Relaxed crystal structures

Co4Pd12S7 (I-43m), relaxed in r2SCAN:
{"group": "I-43m", "cell": {"a": 8.846}, "sites": [["Pd", "24g", 0.3283, 0.3283, 0.0994], ["Co", "8c", 0.1084, 0.1084, 0.1084], ["S", "8c", 0.3611, 0.3611, 0.3611], ["S", "6b", 0, 0.5, 0.5]]}

Co2Pd14S7 (Fmm2), relaxed in r2SCAN:
{"group": "Fmm2", "cell": {"a": 12.773, "b": 12.61, "c": 8.863}, "sites": [["Co", "8d", 0.1039, 0, 0.105], ["Pd", "8c", 0, 0.115, 0.8755], ["Pd", "8d", 0.3327, 0, 0.8993], ["Pd", "8c", 0, 0.3306, 0.0739], ["Pd", "16e", 0.1252, 0.2083, 0.3242], ["Pd", "16e", 0.2096, 0.1187, 0.6637], ["S", "8d", 0.1543, 0, 0.8489], ["S", "8c", 0, 0.1534, 0.1492], ["S", "4a", 0, 0, 0.489], ["S", "8b", 0.25, 0.25, -0.0038]]}

Co2Pd14S7 (Fmm2), relaxed in PBEsol:
{"group": "Fmm2", "cell": {"a": 12.539, "b": 12.429, "c": 8.754}, "sites": [["Co", "8d", 0.1039, 0, 0.098], ["Pd", "8c", 0, 0.1145, 0.8801], ["Pd", "8d", 0.3357, 0, 0.8965], ["Pd", "8c", 0, 0.3266, 0.0793], ["Pd", "16e", 0.1237, 0.2091, 0.322], ["Pd", "16e", 0.212, 0.1169, 0.6611], ["S", "8d", 0.1547, 0, 0.8525], ["S", "8c", 0, 0.1444, 0.1485], ["S", "4a", 0, 0, 0.4989], ["S", "8b", 0.25, 0.25, -0.0051]]}

Cu2Co2Pd12S7 (P-43m), relaxed in r2SCAN:
{"group": "P-43m", "cell": {"a": 8.873}, "sites": [["Co", "4e", 0.1092, 0.1092, 0.1092], ["Cu", "4e", 0.6178, 0.6178, 0.6178], ["Pd", "12i", 0.3303, 0.3303, 0.9123], ["Pd", "12i", 0.8301, 0.8301, 0.4109], ["S", "4e", 0.8527, 0.8527, 0.8527], ["S", "4e", 0.3527, 0.3527, 0.3527], ["S", "3c", 0, 0.5, 0.5], ["S", "3d", 0.5, 0, 0]]}

Co2Pd14S7 (P-43m), relaxed in r2SCAN:
{"group": "P-43m", "cell": {"a": 8.94}, "sites": [["Co", "4e", 0.1053, 0.1053, 0.1053], ["Pd", "4e", 0.6158, 0.6158, 0.6158], ["Pd", "12i", 0.3311, 0.3311, 0.9162], ["Pd", "12i", 0.8314, 0.8314, 0.4087], ["S", "4e", 0.8484, 0.8484, 0.8484], ["S", "4e", 0.3457, 0.3457, 0.3457], ["S", "3c", 0, 0.5, 0.5], ["S", "3d", 0.5, 0, 0]]}

VPd5S (P4/mmm), relaxed in r2SCAN:
{"group": "P4/mmm", "cell": {"a": 3.941, "c": 6.849}, "sites": [["Pd", "1a", 0, 0, 0], ["Pd", "4i", 0, 0.5, 0.2802], ["V", "1c", 0.5, 0.5, 0], ["S", "1b", 0, 0, 0.5]]}

Co2Pd5GaS2 (I4/mmm), relaxed in r2SCAN:
{"group": "I4/mmm", "cell": {"a": 3.883, "c": 18.732}, "sites": [["Ga", "2a", 0, 0, 0], ["Pd", "2b", 0, 0, 0.5], ["Pd", "8g", 0, 0.5, 0.1041], ["Co", "4d", 0, 0.5, 0.25], ["S", "4e", 0, 0, 0.3096]]}

Co2Pd5PbSeS (I4mm), relaxed in r2SCAN:
{"group": "I4mm", "cell": {"a": 3.985, "c": 19.624}, "sites": [["Pb", "2a", 0, 0, 0], ["Pd", "2a", 0, 0, 0.499], ["Pd", "4b", 0, 0.5, 0.1074], ["Pd", "4b", 0, 0.5, 0.8915], ["Co", "4b", 0, 0.5, 0.243], ["S", "2a", 0, 0, 0.6913], ["Se", "2a", 0, 0, 0.3076]]}

CoPd5CuGaS2 (I-4m2), relaxed in r2SCAN:
{"group": "I-4m2", "cell": {"a": 3.946, "c": 18.829}, "sites": [["Ga", "2a", 0, 0, 0], ["Pd", "2b", 0, 0, 0.5], ["Pd", "4f", 0, 0.5, 0.1016], ["Pd", "4f", 0, 0.5, 0.9009], ["Co", "2c", 0, 0.5, 0.25], ["Cu", "2d", 0, 0.5, 0.75], ["S", "4e", 0, 0, 0.3168]]}

CoPd5CuGaS2 (C222), relaxed in PBEsol:
{"group": "C222", "cell": {"a": 5.43, "b": 18.869, "c": 5.428}, "sites": [["Co", "4k", 0.25, 0.25, 0.2494], ["Pd", "2a", 0, 0, 0], ["Pd", "2c", 0.5, 0, 0.5], ["Pd", "8l", 0.205, 0.105, 0.7064], ["Pd", "8l", 0.2053, 0.3941, 0.2061], ["Cu", "4k", 0.25, 0.25, 0.7478], ["Ga", "2b", 0, 0.5, 0], ["Ga", "2d", 0, 0, 0.5], ["S", "4g", 0, 0.1858, 0], ["S", "4h", 0, 0.3151, 0.5]]}
